Relaxed structures: Zr(0001) on CaF2(110) (fluorite structure)

The metal film is strained to fit the substrate, and the learned potential PET-MAD placed it. DFT then relaxed the substrate's upper half and the film's two nearest planes, with the rest of the film rigid.

The strained film alone (48 Zr atoms), relaxed in r2SCAN+rVV10:
48
Lattice="-7.6596 5.4162 0 -3.8298 -10.8323 0 0 0 29.6318" pbc="T T F"
Zr -6.264 -2.806 16.137
Zr -4.021 -7.762 16.193
Zr -9.119 -4.123 16.241
Zr -3.048 1.729 16.206
Zr -8.478 2.16 16.169
Zr -6.557 -5.907 16.333
Zr -3.711 -4.552 16.28
Zr -3.369 -1.42 16.31
Zr -8.794 -0.95 16.329
Zr -0.494 -0.045 16.314
Zr -5.951 0.392 16.307
Zr -5.609 3.542 16.264
Zr -5.883 -7.694 18.713
Zr -3.069 -6.317 18.717
Zr -8.481 -5.842 18.749
Zr -8.091 -2.708 18.745
Zr -5.289 -1.377 18.711
Zr -4.879 1.825 18.749
Zr -7.497 3.59 18.706
Zr -5.565 -4.435 18.756
Zr -10.966 -4.007 18.77
Zr -2.642 -3.15 18.754
Zr -2.392 0.056 18.755
Zr -7.808 0.523 18.771
Zr -3.95 -7.654 21.44
Zr -6.503 -5.848 21.44
Zr -3.631 -4.494 21.44
Zr -9.057 -4.043 21.44
Zr -6.184 -2.689 21.44
Zr -3.312 -1.335 21.44
Zr -8.738 -0.884 21.44
Zr -0.44 0.019 21.44
Zr -5.865 0.471 21.44
Zr -2.993 1.825 21.44
Zr -8.418 2.276 21.44
Zr -5.546 3.63 21.44
Zr -5.759 -7.503 24.009
Zr -2.886 -6.149 24.009
Zr -8.312 -5.698 24.009
Zr -5.44 -4.344 24.009
Zr -10.865 -3.892 24.009
Zr -2.567 -2.99 24.009
Zr -7.993 -2.538 24.009
Zr -5.121 -1.184 24.009
Zr -2.248 0.17 24.009
Zr -7.674 0.621 24.009
Zr -4.801 1.975 24.009
Zr -7.355 3.78 24.009

The substrate's slab alone (25 Ca and 50 F atoms), relaxed in r2SCAN+rVV10:
75
Lattice="-7.6596 5.4162 0 -3.8298 -10.8323 0 0 0 29.6318" pbc="T T F"
F -9.575 -6.705 5.501
F -5.745 -6.705 5.501
F -9.575 -4.122 5.5
F -5.745 -4.122 5.5
F -1.915 -4.122 5.5
F -9.575 -1.289 5.501
F -5.745 -1.289 5.501
F -1.915 -1.289 5.501
F -5.745 1.294 5.5
F -1.915 1.294 5.5
Ca -3.83 -10.83 5.657
Ca -7.66 -5.414 5.657
Ca -3.83 -5.414 5.657
Ca -7.66 0.002 5.657
Ca -3.83 0.003 5.657
F -3.83 -9.47 7.443
Ca -5.745 -8.123 7.361
F -7.66 -6.774 7.443
F -3.83 -6.774 7.443
F -7.66 -4.054 7.443
F -3.83 -4.054 7.443
Ca -9.575 -2.706 7.361
Ca -5.745 -2.706 7.361
Ca -1.915 -2.706 7.361
F -7.66 -1.358 7.443
F -3.83 -1.358 7.443
F -7.66 1.362 7.443
F -3.83 1.362 7.443
Ca -5.745 2.71 7.361
F -7.66 4.058 7.443
F -5.745 -6.77 9.341
Ca -7.66 -5.416 9.341
Ca -3.83 -5.416 9.341
F -9.575 -4.062 9.341
F -5.745 -4.062 9.341
F -1.915 -4.062 9.341
F -9.575 -1.354 9.341
F -5.745 -1.354 9.341
F -1.915 -1.354 9.341
Ca -7.66 0 9.341
Ca -3.83 0 9.341
Ca 0 0 9.341
F -5.745 1.354 9.341
F -1.915 1.354 9.341
F -5.745 4.062 9.341
F -3.83 -9.472 11.239
F -7.66 -6.776 11.239
F -3.83 -6.776 11.239
F -7.66 -4.056 11.239
F -3.83 -4.056 11.239
F -7.66 -1.36 11.239
F -3.83 -1.36 11.239
F -7.66 1.36 11.239
F -3.83 1.36 11.239
F -7.66 4.056 11.239
Ca -5.745 -8.124 11.322
Ca -9.575 -2.708 11.322
Ca -5.745 -2.708 11.322
Ca -1.915 -2.708 11.322
Ca -5.745 2.708 11.322
Ca -7.66 -5.415 13.025
Ca -3.83 -5.415 13.025
Ca -7.66 0.001 13.025
Ca -3.83 0.001 13.025
Ca 0 0.001 13.025
F -9.575 -6.707 13.18
F -5.745 -6.707 13.18
F -9.575 -4.123 13.18
F -5.745 -4.123 13.18
F -1.915 -4.123 13.18
F -9.575 -1.29 13.18
F -5.745 -1.29 13.18
F -1.915 -1.29 13.18
F -5.745 1.293 13.18
F -1.915 1.293 13.18

The strained film alone (48 Zr atoms), relaxed in r2SCAN+rVV10:
48
Lattice="-7.6596 5.4162 0 -3.8298 -10.8323 0 0 0 29.6318" pbc="T T F"
Zr -4.167 -7.547 15.405
Zr -6.72 -5.741 15.405
Zr -3.848 -4.386 15.405
Zr -9.274 -3.935 15.405
Zr -6.402 -2.581 15.405
Zr -3.529 -1.228 15.405
Zr -8.954 -0.776 15.405
Zr -0.656 0.127 15.405
Zr -6.081 0.579 15.405
Zr -3.21 1.932 15.405
Zr -8.636 2.384 15.405
Zr -5.763 3.737 15.405
Zr -3.476 -9.274 17.892
Zr -6.029 -7.469 17.892
Zr -3.156 -6.115 17.892
Zr -8.582 -5.664 17.892
Zr -5.709 -4.31 17.892
Zr -2.837 -2.955 17.892
Zr -8.263 -2.504 17.892
Zr -5.39 -1.15 17.892
Zr -2.518 0.204 17.892
Zr -7.944 0.655 17.892
Zr -5.071 2.009 17.893
Zr -7.624 3.815 17.892
Zr -4.128 -7.486 20.595
Zr -6.681 -5.68 20.595
Zr -3.809 -4.326 20.595
Zr -9.234 -3.875 20.595
Zr -6.362 -2.521 20.595
Zr -3.49 -1.167 20.595
Zr -8.915 -0.715 20.595
Zr -0.617 0.187 20.595
Zr -6.043 0.639 20.595
Zr -3.171 1.993 20.595
Zr -8.596 2.444 20.595
Zr -5.724 3.798 20.595
Zr -3.383 -9.14 23.164
Zr -5.936 -7.335 23.164
Zr -3.064 -5.981 23.164
Zr -8.49 -5.53 23.164
Zr -5.617 -4.176 23.164
Zr -2.745 -2.822 23.164
Zr -8.171 -2.37 23.164
Zr -5.298 -1.016 23.164
Zr -2.426 0.338 23.164
Zr -7.851 0.789 23.164
Zr -4.979 2.143 23.164
Zr -7.532 3.949 23.164
